Relaxed structures: Fm-3m Ag(111) on R-3m CuGaO2(11-20)

8 cells of Ag(111) on 2 of CuGaO2(11-20), with [10-1] along [1-10-1]; the film is strained by +3.5% and −1.8% in the plane and −0.4% along its normal. The learned potential PET-MAD placed the film on the substrate, for up to three pairs of terminations. DFT then relaxed up to 6 Å on each side of the interface, with the rest of the substrate held and the rest of the film rigid, and the same atoms of each slab alone.

The interface (Ag40Cu30Ga30O60), relaxed in r2SCAN+rVV10:
160
Lattice="1.7089 5.7267 0 -10.2537 0 0 0 0 46.08" pbc="T T F"
O -5.307 1.853 6.935
O -0.18 1.853 6.935
O -8.362 3.861 6.929
O -3.235 3.861 6.929
Ga -6.836 2.856 7.131
Ga -1.709 2.856 7.131
Cu -8.543 5.72 7.063
Cu -3.417 5.72 7.063
Ga -4.273 2.861 8.303
Ga 0.854 2.861 8.303
O -7.748 1.826 8.47
O -2.621 1.826 8.47
O -5.923 3.894 8.466
O -0.796 3.894 8.466
Cu -5.983 5.723 8.545
Cu -0.856 5.723 8.545
O -5.14 1.857 9.893
O -0.013 1.857 9.893
Ga -6.835 2.862 9.946
Ga -1.709 2.862 9.946
O -8.529 3.866 9.89
O -3.402 3.866 9.89
Cu -8.54 5.725 9.904
Cu -3.413 5.725 9.904
O -7.692 1.848 11.398
O -2.565 1.848 11.398
Ga -4.272 2.864 11.355
Ga 0.855 2.864 11.355
O -5.977 3.877 11.397
O -0.85 3.877 11.397
Cu -5.979 5.725 11.396
Cu -0.852 5.725 11.396
Cu -5.127 0 12.856
Cu 0 0 12.856
O -5.127 1.851 12.856
O 0 1.851 12.856
Ga -6.836 2.863 12.856
Ga -1.709 2.863 12.856
O -8.545 3.876 12.856
O -3.418 3.876 12.856
Cu -7.69 0 14.336
Cu -2.563 0 14.336
O -7.69 1.851 14.336
O -2.563 1.851 14.336
Ga -4.272 2.863 14.336
Ga 0.854 2.863 14.336
O -5.981 3.876 14.336
O -0.854 3.876 14.336
Cu -5.127 0 15.816
Cu 0 0 15.816
O -5.127 1.851 15.816
O 0 1.851 15.816
Ga -6.836 2.863 15.816
Ga -1.709 2.863 15.816
O -8.545 3.876 15.816
O -3.418 3.876 15.816
Cu -7.69 0 17.296
Cu -2.563 0 17.296
O -7.69 1.851 17.296
O -2.563 1.851 17.296
Ga -4.272 2.863 17.296
Ga 0.854 2.863 17.296
O -5.981 3.876 17.296
O -0.854 3.876 17.296
Cu -5.127 0 18.776
Cu 0 0 18.776
O -5.127 1.851 18.776
O 0 1.851 18.776
Ga -6.836 2.863 18.776
Ga -1.709 2.863 18.776
O -8.545 3.876 18.776
O -3.418 3.876 18.776
Cu -7.69 0 20.256
Cu -2.563 0 20.256
O -7.69 1.851 20.256
O -2.563 1.851 20.256
Ga -4.272 2.863 20.256
Ga 0.854 2.863 20.256
O -5.981 3.876 20.256
O -0.854 3.876 20.256
Cu -5.127 0 21.736
Cu 0 0 21.736
O -5.127 1.851 21.736
O 0 1.851 21.736
Ga -6.836 2.863 21.736
Ga -1.709 2.863 21.736
O -8.545 3.876 21.736
O -3.418 3.876 21.736
Cu -7.691 0.001 23.201
Cu -2.563 0.001 23.204
O -7.691 1.848 23.208
O -2.561 1.848 23.21
Ga -4.271 2.862 23.215
Ga 0.853 2.865 23.217
O -5.982 3.88 23.207
O -0.857 3.88 23.211
Cu 0.001 0.006 24.666
O -5.131 1.851 24.672
O -0.004 1.86 24.683
Ga -6.837 2.865 24.673
Ga -1.708 2.864 24.682
O -8.542 3.878 24.675
O -3.413 3.869 24.681
Cu -3.419 5.723 24.664
Cu -7.691 0.002 26.108
Cu -2.565 0.002 26.125
O -7.711 1.84 26.158
O -2.573 1.839 26.172
Ga -4.272 2.85 26.202
Ga 0.854 2.88 26.211
O -5.959 3.889 26.154
O -0.85 3.893 26.175
Cu -10.195 0.03 27.506
O -5.226 1.793 27.517
O -8.439 3.936 27.519
Cu -3.471 5.7 27.51
O -0.051 1.846 27.569
Ga -6.829 2.863 27.57
Ga -1.715 2.867 27.605
O -3.381 3.881 27.575
Ag -8.64 0.909 29.738
Ag -5.02 4.507 29.718
Ag -2.205 5.221 29.845
Ag -1.195 0.185 29.851
Ag -5.884 1.619 29.885
Ag -3.078 2.315 29.873
Ag -0.323 3.094 29.888
Ag -7.783 3.779 29.902
Ag -6.617 5.015 32.136
Ag -2.801 0.697 32.176
Ag -0.003 1.401 32.162
Ag -7.505 2.111 32.161
Ag -4.719 2.863 32.157
Ag -1.936 3.561 32.186
Ag 0.845 4.28 32.185
Ag -3.859 5.689 32.154
Ag -7.204 0.473 34.497
Ag -4.427 1.188 34.497
Ag -1.649 1.904 34.497
Ag -9.126 2.62 34.497
Ag -6.349 3.336 34.497
Ag -3.572 4.052 34.497
Ag -0.795 4.768 34.497
Ag -8.272 5.484 34.497
Ag -1.36 0.262 36.819
Ag -8.837 0.978 36.819
Ag -6.06 1.694 36.819
Ag -3.283 2.409 36.819
Ag -0.505 3.125 36.819
Ag -7.982 3.841 36.819
Ag -5.205 4.557 36.819
Ag -2.428 5.273 36.819
Ag -5.765 0.048 39.159
Ag -2.988 0.764 39.159
Ag -0.211 1.48 39.159
Ag -7.688 2.196 39.159
Ag -4.911 2.912 39.159
Ag -2.134 3.627 39.159
Ag 0.643 4.343 39.159
Ag -6.833 5.059 39.159

The strained slab of Fm-3m Ag(111) alone (Ag40), relaxed in r2SCAN+rVV10:
40
Lattice="1.7089 5.7267 0 -10.2537 0 0 0 0 22.4" pbc="T T F"
Ag -1.168 0.195 6.536
Ag -8.646 0.912 6.536
Ag -5.867 1.628 6.536
Ag -3.089 2.344 6.536
Ag -0.313 3.059 6.537
Ag -7.789 3.773 6.538
Ag -5.012 4.49 6.537
Ag -2.236 5.207 6.534
Ag -2.789 0.697 8.877
Ag -0.013 1.413 8.878
Ag -7.489 2.128 8.875
Ag -4.712 2.844 8.877
Ag -1.936 3.561 8.875
Ag 0.84 4.276 8.876
Ag -6.634 4.992 8.878
Ag -3.858 5.707 8.876
Ag -7.201 0.484 11.204
Ag -4.424 1.2 11.204
Ag -1.647 1.916 11.204
Ag -9.123 2.631 11.204
Ag -6.346 3.347 11.204
Ag -3.569 4.063 11.204
Ag -0.792 4.779 11.204
Ag -8.269 5.495 11.204
Ag -1.357 0.273 13.526
Ag -8.834 0.989 13.526
Ag -6.057 1.705 13.526
Ag -3.28 2.421 13.526
Ag -0.503 3.136 13.526
Ag -7.979 3.852 13.526
Ag -5.202 4.568 13.526
Ag -2.425 5.284 13.526
Ag -5.763 0.059 15.866
Ag -2.985 0.775 15.866
Ag -0.208 1.491 15.866
Ag -7.685 2.207 15.866
Ag -4.908 2.923 15.866
Ag -2.131 3.639 15.866
Ag 0.646 4.354 15.866
Ag -6.831 5.07 15.866
